Relaxed structures from a DFT study of these cases:
- an O vacancy with added H and F near the interface of amorphous SiO2 on amorphous InGaZnO4 (model 2)
- an O vacancy near the interface of amorphous SiO2 on amorphous InGaZnO4 (model 2)

They can include metastable forms and reference structures, such as a clean host or a free molecule. Learned potentials proposed many of the starting structures, and made any amorphous part.

A periodic cell (FGa20HIn20O149Si35Zn20, charge +2), relaxed in r2SCAN:
246
Lattice="11 0 0 0 11 0 0 0 26.7144" pbc="T T T"
In 10.96 9.025 0.026
In 8.41 5.809 0.093
O 3.516 9.044 0.149
Zn 8.996 1.155 0.2
O 6.965 1.476 0.173
Zn 10.716 3.505 0.57
O 7.22 3.975 0.554
O 6.715 6.923 0.739
Zn 5.848 0.17 0.917
O 6.745 9.486 0.892
O 9.697 10.532 0.964
Ga 2.516 10.503 1.057
Zn 2.644 7.559 1.216
O 9.698 7.788 1.257
Zn 2.334 2.539 1.659
O 3.933 6.228 1.67
O 4.184 0.075 1.765
O 9.559 2.408 1.812
O 1.41 9.173 1.794
O 1.014 4.083 1.972
O 1.566 0.84 2.106
O 9.079 5.317 2.091
In 8.452 9.213 2.223
Zn 10.698 6.548 2.301
Zn 10.529 0.692 2.4
In 7.877 3.429 2.558
In 5.7 6.651 2.553
O 1.458 6.824 2.941
O 3.441 3.276 2.996
In 2.8 5.222 3.134
O 6.588 2.003 3.366
O 7.436 7.632 3.445
Ga 4.529 10.256 3.41
O 8.928 10.787 3.525
O 6.736 5.066 3.618
Ga 1.593 8.584 3.604
In 0.022 3.566 3.706
O 3.498 8.754 3.696
O 6.325 10.169 3.721
Ga 8.477 5.984 3.805
Zn 4.789 2.372 3.963
Zn 1.902 0.77 4.112
O 0.207 1.639 4.306
Ga 7.347 0.631 4.375
O 9.138 4.056 4.378
O 4.402 6.24 4.402
O 10.026 6.771 4.406
O 3.799 0.607 4.466
O 0.886 9.999 4.603
Zn 10.104 0.107 5.117
O 1.5 4.632 5.052
Zn 6.84 8.664 5.072
Ga 5.723 5.144 5.28
Ga 3.682 7.694 5.422
O 1.757 7.781 5.541
O 8.608 1.3 5.621
O 4.572 3.637 5.566
O 5 8.98 5.947
In 0.233 6.321 6.03
Ga 2.759 3.671 6.086
O 8.232 9.527 6.114
O 6.148 0.88 6.152
O 6.609 6.695 6.154
In 9.015 3.2 6.346
O 7.052 4.204 6.354
Ga 1.067 9.461 6.446
In 4.271 0.003 6.455
O 2.504 1.839 6.489
O 10.983 10.96 6.929
Zn 6.104 2.639 6.998
O 3.909 6.705 7.043
O 9.515 5.277 7.072
Zn 7.826 0.348 7.234
Ga 7.682 5.723 7.334
O 2.649 9.878 7.287
Ga 0.892 1.456 7.416
O 10.858 2.96 7.362
Zn 5.529 7.725 7.469
O 10.817 8.318 7.451
Ga 8.996 8.778 7.555
O 2.762 4.163 7.865
O 7.985 2.229 8.11
O 1.019 6.127 8.163
Zn 10.911 4.535 8.438
Ga 2.914 5.967 8.358
O 8.187 7.319 8.38
Zn 3.335 2.349 8.463
O 4.448 0.542 8.558
O 5.258 3.011 8.666
O 8.336 10.091 8.761
O 1.695 1.463 9.118
O 7.039 5.166 9.134
O 5.38 8.678 9.059
Ga 0.578 7.796 9.194
In 3.544 9.703 9.176
O 2.486 7.78 9.604
Ga 8.602 2.726 9.746
Ga 5.404 4.493 9.773
Ga 8.575 6.133 9.838
O 4.095 5.796 9.861
O 9.502 4.41 10.017
Zn 9.744 10.65 10.002
O 9.975 1.556 10.125
O 0.278 9.465 10.121
In 5.393 1.47 10.229
In 7.009 9.054 10.217
O 10.34 6.902 10.289
Ga 0.688 2.064 10.514
O 1.233 3.846 10.798
O 4.439 3.248 10.974
O 3.384 10.618 11.047
O 7.378 2.303 11.112
Ga 3.562 7.155 11.162
O 7.833 7.184 11.186
O 6.061 10.758 11.179
Zn 10.925 5.169 11.347
O 8.64 9.789 11.52
Ga 2.906 3.975 11.637
In 1.462 10.109 11.69
F 6.246 4.941 11.921
O 5.164 8.033 11.853
O 0.943 1.117 12.045
In 9.66 8.041 12.193
O 2.983 5.734 12.317
O 2.595 8.308 12.356
In 7.49 0.377 12.52
Zn 7.242 3.42 12.754
In 6.547 6.833 12.807
In 4.249 9.786 12.784
O 10.693 6.282 12.867
H 9.11 5.321 13.32
Zn 1.405 7.044 13.312
O 0.254 9.09 13.309
O 2.786 3.332 13.352
O 6.3 2.023 13.603
O 8.485 4.69 13.757
O 8.217 7.602 13.822
O 2.367 10.609 13.818
In 1.203 1.96 13.908
O 10.503 3.122 13.907
O 8.824 0.506 13.978
O 5.68 10.62 14.022
In 3.459 5.016 14.335
O 5.302 6.24 14.407
Si 1.097 9.869 14.497
Si 5.684 1.077 14.782
Si 9.495 3.837 14.885
O 0.138 0.059 15.05
O 2.196 6.481 15.13
O 4.205 1.517 15.26
Si 9.507 10.878 15.257
Si 8.223 8.017 15.406
O 9.133 9.328 15.527
O 8.335 2.987 15.616
O 4.051 8.252 15.6
O 1.784 2.574 15.731
Si 5.33 7.261 15.72
O 6.635 8.185 15.745
O 1.457 8.886 15.709
O 10.147 4.822 15.995
O 6.609 1.097 16.114
Si 2.554 7.773 16.082
Si 3.276 2.431 16.21
O 4.038 3.98 16.183
O 8.758 6.916 16.421
O 9.174 0.682 16.608
Si 7.988 1.767 16.637
O 5.161 6.257 16.964
Si 9.519 5.726 17.2
Si 4.763 4.775 17.473
O 3.245 1.963 17.731
O 2.588 7.577 17.659
O 6.051 3.967 17.913
O 8.474 4.896 18.093
O 7.934 2.293 18.151
O 10.618 6.341 18.197
O 0.792 0.828 18.416
O 3.692 4.859 18.643
Si 7.485 3.757 18.651
Si 2.058 1.811 18.827
Si 2.637 7.973 19.24
O 1.439 3.238 19.261
O 9.888 9.817 19.257
O 3.051 9.509 19.489
Si 10.88 0.093 19.564
Si 10.912 6.632 19.778
O 1.204 7.589 19.849
O 2.906 1.131 20.027
O 3.727 7.076 20.001
Si 3.842 5.482 20.149
O 7.406 3.798 20.247
O 9.95 1.187 20.34
O 0.157 5.198 20.509
O 9.738 7.493 20.496
Si 9.309 9.051 20.619
O 0.978 10.531 20.625
Si 2.575 10.644 20.561
Si 1.29 4.041 20.664
O 5.308 5.237 20.693
O 2.688 4.791 21.027
O 7.712 9.103 20.953
Si 6.49 4.441 21.422
Si 9.39 0.656 21.779
O 1.01 2.919 21.791
O 9.829 10.05 21.841
O 7.767 0.596 21.871
O 3.177 10.513 22.023
Si 7.237 10.069 22.202
O 5.811 3.259 22.277
O 7.306 5.489 22.297
O 5.645 9.925 22.297
O 10.026 1.589 22.928
Si 4.403 10.628 23.042
Si 0.461 2.307 23.173
O 9.596 5.008 23.409
O 8.786 7.434 23.365
O 4.873 1.113 23.453
Si 8.243 5.91 23.539
Si 5.278 2.649 23.648
O 7.831 9.783 23.694
O 1.369 1.237 24.012
O 3.917 3.381 24.202
O 0.47 3.504 24.245
O 0.913 6.033 24.274
Si 8.849 8.708 24.363
O 3.894 9.917 24.39
Si 10.76 4.915 24.496
O 6.436 2.869 24.775
O 3.188 7.351 24.808
O 10.295 9.203 24.811
O 7.549 5.673 24.95
Si 2.024 6.384 25.392
O 5.561 8.289 25.439
Si 3.986 8.65 25.367
Si 1.18 1.264 25.632
Si 3.431 3.54 25.728
O 8.147 8.241 25.783
O 2.708 4.968 25.935
O 10.226 4.925 26.053
O 10.759 1.821 26.186
O 1.508 10.8 26.231
O 2.353 2.361 26.258
Si 6.341 2.938 26.391
Si 6.72 8.257 26.526
O 1.269 7.157 26.599
O 4.728 3.196 26.693

A periodic cell (FGa20HIn20O149Si35Zn20, charge +2), relaxed in r2SCAN:
246
Lattice="11 0 0 0 11 0 0 0 26.7144" pbc="T T T"
In 10.989 9.011 0.033
In 8.396 5.754 0.066
Zn 9.014 1.142 0.205
O 6.983 1.427 0.182
O 3.538 9.025 0.162
O 7.259 3.924 0.541
Zn 10.735 3.49 0.587
O 6.722 6.881 0.736
O 6.783 9.45 0.896
Zn 5.873 0.128 0.956
O 9.726 10.526 0.969
Ga 2.543 10.484 1.073
Zn 2.664 7.537 1.226
O 9.749 7.794 1.287
Zn 2.358 2.544 1.657
O 3.961 6.225 1.702
O 4.203 0.052 1.796
O 9.579 2.389 1.821
O 1.44 9.154 1.81
O 1.031 4.08 1.984
O 1.583 0.839 2.104
O 9.097 5.314 2.092
In 8.498 9.215 2.227
Zn 10.74 6.501 2.267
Zn 10.55 0.69 2.403
In 7.918 3.427 2.574
In 5.735 6.652 2.568
O 3.474 3.274 2.991
O 1.478 6.798 2.957
In 2.848 5.221 3.183
O 6.616 2.016 3.377
O 7.477 7.638 3.441
Ga 4.546 10.259 3.458
O 8.96 10.787 3.548
O 6.781 5.065 3.616
Ga 1.594 8.557 3.623
In 0.084 3.579 3.748
O 3.504 8.759 3.732
O 6.355 10.195 3.704
Ga 8.521 5.986 3.822
Zn 4.813 2.372 3.978
Zn 1.927 0.739 4.088
Ga 7.375 0.656 4.397
O 0.274 1.656 4.351
O 9.195 4.052 4.413
O 4.444 6.25 4.434
O 3.808 0.616 4.499
O 10.057 6.752 4.462
O 0.89 9.987 4.605
Zn 6.896 8.71 5.026
Zn 10.151 0.141 5.131
O 1.562 4.616 5.106
Ga 5.782 5.125 5.274
Ga 3.701 7.723 5.433
O 8.652 1.307 5.641
O 4.616 3.644 5.573
O 1.766 7.769 5.561
O 5.048 9.028 5.936
O 6.179 0.896 6.141
In 0.248 6.297 6.101
O 6.694 6.662 6.114
Ga 2.832 3.674 6.155
O 8.211 9.535 6.18
In 9.108 3.191 6.402
O 7.102 4.172 6.351
In 4.277 0.079 6.518
Ga 1.065 9.454 6.451
O 2.634 1.859 6.633
O 0.039 10.988 6.943
Zn 6.169 2.627 7.043
O 3.957 6.818 7.08
O 9.552 5.251 7.186
Zn 7.848 0.333 7.256
Zn 5.652 7.786 7.334
O 2.657 9.876 7.282
Ga 7.706 5.679 7.354
Ga 0.985 1.452 7.462
O 10.956 2.974 7.468
O 10.815 8.317 7.458
Ga 8.99 8.737 7.593
O 2.868 4.272 7.903
O 8.049 2.209 8.104
O 1.031 6.13 8.21
Ga 2.951 6.076 8.389
O 8.105 7.312 8.396
O 4.711 0.192 8.605
Zn 10.954 4.525 8.634
O 5.311 2.885 8.729
Zn 3.294 2.592 8.764
O 8.348 10.037 8.828
O 7.092 5.088 9.118
O 1.771 1.425 9.186
Ga 0.578 7.793 9.229
O 5.402 8.36 9.18
In 3.416 9.662 9.203
H 5.183 7.453 9.502
O 2.533 7.713 9.621
Ga 8.565 2.672 9.781
Ga 5.444 4.425 9.777
O 4.281 5.88 9.813
Ga 8.618 6.094 9.858
O 0.501 9.559 10.044
Zn 9.819 10.556 10.036
O 9.939 1.486 10.162
O 9.474 4.355 10.167
O 10.221 7.079 10.237
In 5.279 1.269 10.308
In 7.133 8.95 10.311
Ga 0.654 1.974 10.529
O 4.068 3.061 10.759
O 1.071 3.772 10.853
O 7.273 2.182 11.067
O 3.47 10.595 11.085
O 7.808 7.078 11.219
Ga 3.632 7.043 11.259
O 6.095 10.565 11.259
O 8.741 9.726 11.578
Ga 2.74 3.871 11.688
F 5.97 4.758 11.703
In 1.53 10.11 11.774
Zn 10.592 4.662 11.893
O 5.246 7.83 11.974
O 0.912 1.104 12.117
O 2.999 5.624 12.295
In 9.665 7.923 12.253
O 2.656 8.255 12.331
In 7.516 0.316 12.529
Zn 7.083 3.314 12.697
O 10.786 6.28 12.833
In 4.344 9.634 12.821
In 6.696 6.498 12.89
Zn 1.417 7.069 13.289
O 0.291 9.041 13.338
O 2.616 3.323 13.424
O 6.115 1.902 13.477
O 8.058 4.78 13.462
O 10.319 3.509 13.614
O 8.975 0.782 13.799
O 2.436 10.477 13.821
In 0.9 2.103 13.917
O 8.222 7.597 13.873
O 5.685 10.53 14.12
In 3.391 5.011 14.343
O 5.258 6.141 14.422
Si 1.125 9.852 14.515
Si 9.155 4.173 14.566
Si 5.605 1.035 14.765
O 0.145 0.08 14.974
Si 9.497 0.051 15.119
O 2.133 6.486 15.125
O 4.13 1.482 15.258
O 8.863 9.597 15.332
O 8.24 3.109 15.379
Si 8.163 8.159 15.395
O 4.01 8.205 15.57
O 1.627 2.49 15.738
O 9.789 5.119 15.726
Si 5.273 7.19 15.71
O 6.577 8.103 15.763
O 1.427 8.914 15.781
O 6.611 1.201 16.031
Si 2.514 7.763 16.089
Si 3.143 2.372 16.173
O 3.867 3.942 16.183
O 9.215 0.906 16.444
Si 7.985 1.945 16.477
O 8.898 7.348 16.558
O 5.047 6.199 16.96
Si 9.366 5.903 17.099
Si 4.621 4.724 17.466
O 3.142 1.9 17.694
O 2.578 7.529 17.659
O 5.896 3.883 17.889
O 8.16 5.152 17.869
O 8.007 2.508 17.979
O 10.541 6.152 18.172
O 0.728 0.757 18.427
Si 7.39 3.89 18.527
O 3.592 4.822 18.67
Si 1.992 1.745 18.822
Si 2.572 7.911 19.241
O 1.38 3.172 19.264
O 9.846 9.755 19.267
O 2.986 9.445 19.502
Si 10.833 0.028 19.587
Si 10.838 6.533 19.735
O 1.114 7.515 19.781
O 2.866 1.071 20.006
O 3.634 7.021 20.048
O 7.389 3.907 20.13
Si 3.769 5.427 20.181
O 9.902 1.117 20.367
O 9.665 7.407 20.444
O 0.102 5.129 20.514
Si 9.263 8.971 20.615
Si 2.537 10.593 20.569
Si 1.231 3.969 20.669
O 5.235 5.192 20.73
O 0.939 10.485 20.653
O 7.671 9.029 20.968
O 2.625 4.713 21.056
Si 6.494 4.444 21.379
Si 9.364 0.572 21.808
O 0.95 2.838 21.786
O 9.794 9.959 21.847
O 7.742 0.521 21.902
O 3.162 10.478 22.023
Si 7.212 9.994 22.224
O 5.908 3.223 22.257
O 7.324 5.49 22.25
O 5.621 9.854 22.319
O 10.011 1.493 22.964
Si 4.391 10.601 23.039
Si 0.435 2.241 23.186
O 4.882 1.091 23.399
O 9.602 4.966 23.402
O 8.824 7.392 23.368
Si 8.251 5.874 23.514
Si 5.329 2.616 23.617
O 7.812 9.711 23.715
O 1.371 1.196 24.023
O 3.975 3.362 24.181
O 0.459 3.457 24.238
O 0.927 5.99 24.285
Si 8.864 8.66 24.372
O 3.894 9.915 24.407
Si 10.765 4.876 24.492
O 6.474 2.798 24.767
O 3.196 7.341 24.814
O 10.299 9.183 24.824
O 7.538 5.626 24.916
Si 2.044 6.354 25.395
O 5.577 8.279 25.446
Si 4 8.639 25.375
Si 1.206 1.242 25.644
Si 3.473 3.513 25.706
O 8.17 8.166 25.791
O 2.75 4.941 25.919
O 10.227 4.892 26.05
O 10.79 1.804 26.208
O 2.388 2.34 26.245
O 1.531 10.778 26.247
Si 6.371 2.887 26.383
Si 6.74 8.223 26.53
O 1.291 7.118 26.612
O 4.763 3.167 26.679

A periodic cell (FGa20HIn20O149Si35Zn20, charge +2), relaxed in r2SCAN:
246
Lattice="11 0 0 0 11 0 0 0 26.7144" pbc="T T T"
In 10.985 9.029 0.041
In 8.399 5.776 0.075
Zn 9.01 1.158 0.209
O 6.979 1.447 0.183
O 3.534 9.049 0.162
O 7.253 3.946 0.545
Zn 10.729 3.507 0.593
O 6.724 6.906 0.742
O 6.777 9.474 0.902
Zn 5.87 0.153 0.971
O 9.72 10.54 0.972
Ga 2.538 10.503 1.08
Zn 2.661 7.559 1.232
O 9.74 7.807 1.286
Zn 2.353 2.56 1.666
O 3.954 6.244 1.708
O 4.196 0.074 1.807
O 9.572 2.405 1.825
O 1.441 9.171 1.822
O 1.027 4.095 1.989
O 1.573 0.857 2.108
O 9.09 5.329 2.093
In 8.488 9.227 2.235
Zn 10.73 6.532 2.29
Zn 10.537 0.704 2.413
In 7.904 3.441 2.575
In 5.728 6.674 2.572
O 3.472 3.293 2.996
O 1.476 6.817 2.97
In 2.842 5.237 3.19
O 6.603 2.025 3.374
O 7.465 7.654 3.452
Ga 4.54 10.281 3.469
O 6.766 5.083 3.623
Ga 1.603 8.576 3.637
O 8.956 10.797 3.551
In 0.072 3.59 3.746
O 3.509 8.776 3.744
O 6.345 10.199 3.716
Ga 8.506 5.999 3.817
Zn 4.804 2.389 3.991
Zn 1.912 0.751 4.091
Ga 7.362 0.664 4.401
O 0.261 1.669 4.357
O 9.181 4.069 4.403
O 4.435 6.27 4.441
O 10.048 6.777 4.437
O 3.791 0.633 4.514
O 0.898 10.002 4.625
Zn 10.141 0.146 5.142
O 1.546 4.629 5.112
Zn 6.875 8.711 5.056
Ga 5.768 5.158 5.289
Ga 3.71 7.737 5.452
O 8.642 1.316 5.636
O 4.591 3.673 5.586
O 1.774 7.786 5.575
O 5.039 9.031 5.971
O 6.162 0.912 6.116
In 0.234 6.329 6.077
O 6.673 6.698 6.139
Ga 2.812 3.692 6.173
O 8.202 9.559 6.186
In 9.082 3.204 6.382
O 7.083 4.2 6.353
In 4.262 0.086 6.53
Ga 1.083 9.476 6.479
O 2.622 1.882 6.673
O 0.042 0.005 6.948
Zn 6.123 2.648 7.008
O 9.549 5.269 7.14
O 3.958 6.804 7.094
Zn 7.813 0.354 7.26
O 2.665 9.864 7.346
Ga 7.709 5.709 7.351
Zn 5.651 7.805 7.417
Ga 0.963 1.473 7.479
O 10.912 2.978 7.476
O 10.814 8.352 7.463
Ga 8.995 8.781 7.601
O 2.764 4.301 7.931
O 8.033 2.231 8.081
O 0.995 6.183 8.189
Ga 2.905 6.091 8.364
O 8.156 7.324 8.399
O 4.783 0.146 8.579
Zn 10.943 4.561 8.585
O 5.209 2.858 8.657
Zn 3.236 2.635 8.788
O 8.35 10.066 8.84
O 7.131 5.101 9.118
O 1.689 1.49 9.224
Ga 0.561 7.819 9.232
O 5.405 8.288 9.232
In 3.63 9.514 9.179
H 5.07 6.541 9.484
Ga 8.515 2.792 9.734
O 2.569 7.613 9.66
O 4.474 5.815 9.813
Ga 5.679 4.166 9.923
Ga 8.636 6.126 9.862
O 9.519 4.4 10.14
O 0.44 9.563 10.064
Zn 9.756 10.602 10.094
In 5.216 1.241 10.282
O 9.794 1.553 10.31
O 10.255 7.068 10.275
In 7.071 8.943 10.269
Ga 0.555 2.026 10.555
O 6.95 2.763 10.798
O 4.08 3.067 10.774
O 1.071 3.793 10.903
O 3.539 10.559 11.056
O 7.816 7.075 11.235
O 6.202 10.684 11.239
Ga 3.689 7.096 11.272
O 8.707 9.681 11.604
Ga 2.752 3.885 11.692
In 1.564 10.152 11.703
Zn 10.601 4.712 11.892
F 5.822 4.853 11.921
O 0.928 1.127 12.11
O 5.26 7.89 12.055
In 9.686 7.926 12.249
O 3.024 5.655 12.252
O 2.652 8.281 12.327
Zn 7.061 3.354 12.69
In 7.484 0.03 12.771
O 10.787 6.297 12.89
In 6.73 6.535 12.925
In 4.299 9.643 12.883
Zn 1.434 7.082 13.273
O 0.307 9.102 13.298
O 2.666 3.362 13.436
O 6.215 1.869 13.463
O 8.086 4.792 13.474
O 10.343 3.518 13.617
O 8.996 0.761 13.834
O 2.468 10.52 13.803
In 0.937 2.139 13.904
O 8.236 7.66 13.901
O 5.721 10.537 14.147
In 3.463 5.057 14.313
O 5.304 6.186 14.469
Si 1.149 9.88 14.478
Si 9.183 4.182 14.57
Si 5.655 1.075 14.777
O 0.194 0.107 14.989
O 2.186 6.51 15.103
Si 9.555 0.07 15.165
O 4.182 1.53 15.246
O 8.269 3.123 15.395
Si 8.196 8.183 15.438
O 8.901 9.623 15.395
O 4.042 8.251 15.581
O 1.663 2.505 15.729
O 9.82 5.123 15.735
O 1.452 8.927 15.733
Si 5.304 7.235 15.751
O 6.611 8.146 15.819
O 6.658 1.207 16.044
Si 2.538 7.788 16.073
Si 3.178 2.413 16.165
O 3.901 3.981 16.175
O 9.27 0.942 16.477
Si 8.027 1.966 16.498
O 8.932 7.349 16.577
O 5.06 6.246 16.998
Si 9.404 5.903 17.111
Si 4.643 4.755 17.471
O 2.577 7.56 17.645
O 3.172 1.933 17.684
O 5.924 3.917 17.884
O 8.199 5.159 17.889
O 8.021 2.521 18.001
O 10.581 6.157 18.178
O 0.757 0.78 18.419
Si 7.41 3.909 18.542
O 3.607 4.831 18.67
Si 2.021 1.769 18.814
Si 2.587 7.934 19.231
O 1.405 3.191 19.266
O 9.873 9.776 19.258
O 3.005 9.466 19.493
Si 10.858 0.053 19.579
Si 10.863 6.549 19.742
O 1.137 7.535 19.786
O 2.898 1.089 19.992
O 3.655 7.04 20.026
O 7.4 3.923 20.143
Si 3.785 5.448 20.177
O 9.922 1.141 20.354
O 9.686 7.428 20.439
O 0.124 5.147 20.525
Si 9.285 8.993 20.607
O 0.963 10.514 20.645
Si 2.561 10.616 20.561
Si 1.254 3.986 20.674
O 5.253 5.219 20.723
O 7.692 9.052 20.959
O 2.645 4.737 21.058
Si 6.5 4.465 21.388
Si 9.381 0.596 21.795
O 0.978 2.853 21.789
O 9.815 9.984 21.836
O 7.759 0.543 21.884
O 3.181 10.501 22.016
Si 7.229 10.017 22.213
O 5.9 3.249 22.26
O 7.325 5.512 22.261
O 5.638 9.876 22.311
O 10.022 1.519 22.951
Si 4.407 10.618 23.037
Si 0.447 2.261 23.186
O 4.897 1.108 23.402
O 9.603 4.987 23.407
O 8.826 7.415 23.371
Si 8.255 5.898 23.523
Si 5.328 2.637 23.622
O 7.829 9.741 23.705
O 1.374 1.213 24.029
O 3.969 3.373 24.185
O 0.464 3.479 24.236
O 0.926 6.011 24.289
Si 8.868 8.685 24.375
O 3.902 9.93 24.401
Si 10.767 4.895 24.496
O 6.473 2.826 24.77
O 3.194 7.362 24.816
O 10.305 9.201 24.827
O 7.542 5.654 24.925
Si 2.044 6.375 25.399
Si 3.999 8.659 25.377
O 5.574 8.296 25.451
Si 1.202 1.26 25.65
Si 3.468 3.53 25.71
O 8.166 8.202 25.791
O 2.749 4.961 25.92
O 10.227 4.908 26.052
O 10.784 1.823 26.207
O 2.382 2.359 26.252
O 1.527 10.797 26.254
Si 6.367 2.908 26.386
Si 6.738 8.247 26.535
O 1.291 7.14 26.616
O 4.759 3.184 26.682

A periodic cell (FGa20HIn20O149Si35Zn20, charge +2), relaxed in HSE06:
246
Lattice="11 0 0 0 11 0 0 0 26.7144" pbc="T T T"
In 8.281 5.615 0.009
O 1.328 6.959 0.04
O 3.556 9.091 0.144
In 10.982 9.107 0.062
Zn 8.937 1.113 0.191
O 6.925 1.344 0.161
Zn 10.64 3.415 0.562
O 7.197 3.852 0.551
O 6.74 6.849 0.714
O 6.841 9.405 0.921
Zn 5.861 0.033 0.995
O 9.726 10.562 0.993
Ga 2.54 10.543 1.082
Zn 2.753 7.635 1.258
O 9.903 7.856 1.353
Zn 2.296 2.65 1.65
O 9.454 2.369 1.745
Zn 0.029 6.294 1.653
O 4.192 0.05 1.834
O 4.023 6.319 1.763
O 1.486 9.174 1.803
O 0.9 4.152 1.914
O 9.105 5.354 2.016
O 1.579 0.907 2.061
In 8.589 9.213 2.25
Zn 10.502 0.785 2.422
In 7.941 3.49 2.629
In 5.817 6.707 2.585
O 3.379 3.379 3.016
O 1.429 6.771 2.981
In 2.933 5.358 3.276
O 6.596 2.111 3.414
O 7.518 7.711 3.422
Ga 4.507 10.292 3.517
O 6.86 5.154 3.627
Ga 1.524 8.532 3.623
O 8.923 10.826 3.556
Ga 8.673 6.095 3.736
O 6.315 10.26 3.733
In 0.203 3.682 3.806
O 3.451 8.801 3.763
Zn 1.889 0.728 4.043
Zn 4.762 2.447 3.963
O 0.252 1.709 4.257
Ga 7.345 0.719 4.396
O 9.291 4.128 4.381
O 3.769 0.677 4.517
O 4.498 6.341 4.462
O 0.86 10.004 4.58
O 9.931 6.929 4.716
Zn 6.925 8.773 5.032
Zn 10.128 0.2 5.124
O 1.603 4.682 5.148
Ga 5.845 5.199 5.272
Ga 3.692 7.806 5.453
O 8.636 1.392 5.617
O 4.634 3.741 5.552
O 1.753 7.818 5.574
O 5.042 9.104 5.944
O 6.165 0.96 6.174
Ga 2.878 3.747 6.199
In 0.234 6.376 6.16
O 6.683 6.731 6.159
O 8.216 9.615 6.203
O 7.14 4.238 6.346
In 9.123 3.262 6.38
Ga 1.074 9.51 6.442
In 4.267 0.157 6.539
O 2.66 1.939 6.671
O 0.074 0.064 6.896
Zn 6.207 2.7 7.058
O 3.922 6.904 7.097
Zn 7.862 0.4 7.248
O 9.556 5.278 7.234
Zn 5.622 7.85 7.346
O 2.663 9.933 7.292
O 10.967 3.027 7.435
Ga 7.735 5.755 7.354
Ga 1 1.515 7.471
O 10.84 8.403 7.501
Ga 9.011 8.801 7.594
O 2.903 4.334 7.942
O 8.081 2.266 8.106
O 1.026 6.177 8.23
Ga 2.946 6.142 8.41
O 8.146 7.379 8.406
O 4.628 0.319 8.64
Zn 10.941 4.562 8.632
O 5.35 2.976 8.747
Zn 3.309 2.625 8.793
O 8.367 10.09 8.84
O 7.109 5.177 9.11
O 1.752 1.475 9.196
O 5.407 8.434 9.196
In 3.403 9.729 9.221
Ga 0.578 7.848 9.259
H 5.172 7.541 9.527
O 2.528 7.763 9.64
Ga 8.592 2.713 9.786
Ga 5.472 4.521 9.757
O 4.29 5.947 9.824
Ga 8.632 6.15 9.865
O 0.494 9.601 10.087
Zn 9.815 10.596 10.076
O 9.95 1.527 10.19
O 9.478 4.399 10.177
In 5.364 1.358 10.29
O 10.226 7.124 10.267
In 7.159 9.002 10.291
Ga 0.667 1.985 10.568
O 4.058 3.047 10.762
O 1.079 3.771 10.917
O 7.295 2.23 11.065
O 3.446 10.543 11.128
O 7.794 7.122 11.225
O 6.122 10.627 11.207
Ga 3.616 7.064 11.286
O 8.731 9.74 11.6
Ga 2.76 3.864 11.716
F 5.982 4.787 11.69
In 1.518 10.107 11.814
Zn 10.592 4.677 11.912
O 5.218 7.85 12.016
O 0.919 1.108 12.152
O 3.029 5.616 12.306
In 9.646 7.943 12.273
O 2.622 8.237 12.37
In 7.486 0.302 12.558
Zn 7.085 3.333 12.7
O 10.753 6.301 12.85
In 6.685 6.532 12.893
In 4.301 9.624 12.852
Zn 1.379 7.076 13.332
O 0.276 9.049 13.368
O 6.13 1.911 13.485
O 2.625 3.346 13.459
O 8.044 4.787 13.502
O 10.306 3.506 13.632
O 8.939 0.732 13.833
In 0.904 2.132 13.93
O 8.198 7.615 13.89
O 2.428 10.461 13.855
O 5.67 10.548 14.091
In 3.404 5.035 14.35
O 5.267 6.157 14.437
Si 1.111 9.852 14.544
Si 9.146 4.166 14.585
Si 5.603 1.044 14.759
O 0.136 0.079 14.998
Si 9.492 0.025 15.148
O 2.138 6.487 15.14
O 4.136 1.5 15.255
O 8.247 3.093 15.401
Si 8.152 8.149 15.422
O 8.893 9.563 15.387
O 4.007 8.207 15.582
O 1.632 2.479 15.749
O 9.794 5.099 15.745
Si 5.273 7.2 15.725
O 6.566 8.125 15.786
O 1.42 8.905 15.802
O 6.607 1.182 16.026
Si 2.514 7.763 16.1
Si 3.149 2.383 16.172
O 3.864 3.955 16.188
O 9.203 0.883 16.466
Si 7.977 1.921 16.483
O 8.853 7.301 16.574
O 5.048 6.205 16.968
Si 9.371 5.879 17.116
Si 4.629 4.727 17.467
O 3.159 1.909 17.691
O 2.589 7.515 17.664
O 5.911 3.891 17.864
O 8.202 5.106 17.911
O 7.981 2.468 17.988
O 10.554 6.164 18.167
O 0.752 0.76 18.427
Si 7.39 3.858 18.529
O 3.621 4.819 18.686
Si 2.015 1.745 18.819
Si 2.592 7.903 19.241
O 1.404 3.166 19.275
O 9.876 9.757 19.257
O 3.002 9.438 19.483
Si 10.859 0.03 19.582
Si 10.858 6.534 19.728
O 1.14 7.503 19.784
O 2.894 1.062 19.992
O 7.361 3.86 20.128
O 3.656 7.021 20.051
Si 3.783 5.429 20.192
O 9.921 1.116 20.352
O 9.697 7.415 20.44
O 0.114 5.127 20.5
Si 2.562 10.586 20.547
Si 9.294 8.976 20.601
O 0.966 10.488 20.643
Si 1.244 3.974 20.669
O 5.236 5.187 20.765
O 7.705 9.024 20.955
O 2.629 4.726 21.059
Si 6.5 4.426 21.38
Si 9.376 0.575 21.788
O 0.956 2.859 21.796
O 9.817 9.969 21.829
O 7.758 0.508 21.886
O 3.205 10.458 21.99
O 7.371 5.477 22.201
Si 7.252 9.978 22.216
O 5.927 3.218 22.278
O 5.665 9.817 22.313
O 10.003 1.51 22.94
Si 4.426 10.563 23.011
Si 0.425 2.25 23.18
O 4.917 1.05 23.379
O 9.627 4.985 23.405
O 8.836 7.388 23.358
Si 8.264 5.873 23.479
Si 5.34 2.576 23.614
O 7.861 9.707 23.707
O 1.348 1.191 24.009
O 3.971 3.295 24.17
O 0.445 3.454 24.247
O 0.946 5.977 24.364
Si 8.891 8.644 24.374
O 3.908 9.862 24.359
Si 10.767 4.877 24.51
O 6.461 2.761 24.781
O 7.504 5.606 24.847
O 10.327 9.148 24.841
O 3.184 7.328 24.91
Si 4.019 8.639 25.384
Si 2.076 6.291 25.473
O 5.593 8.283 25.476
Si 1.17 1.232 25.627
Si 3.469 3.442 25.688
O 8.193 8.143 25.782
O 2.81 4.889 25.926
O 10.193 4.891 26.055
O 10.742 1.767 26.167
O 2.342 2.327 26.227
O 1.514 10.777 26.242
Si 6.33 2.801 26.394
Si 6.778 8.204 26.536
O 4.726 3.067 26.679
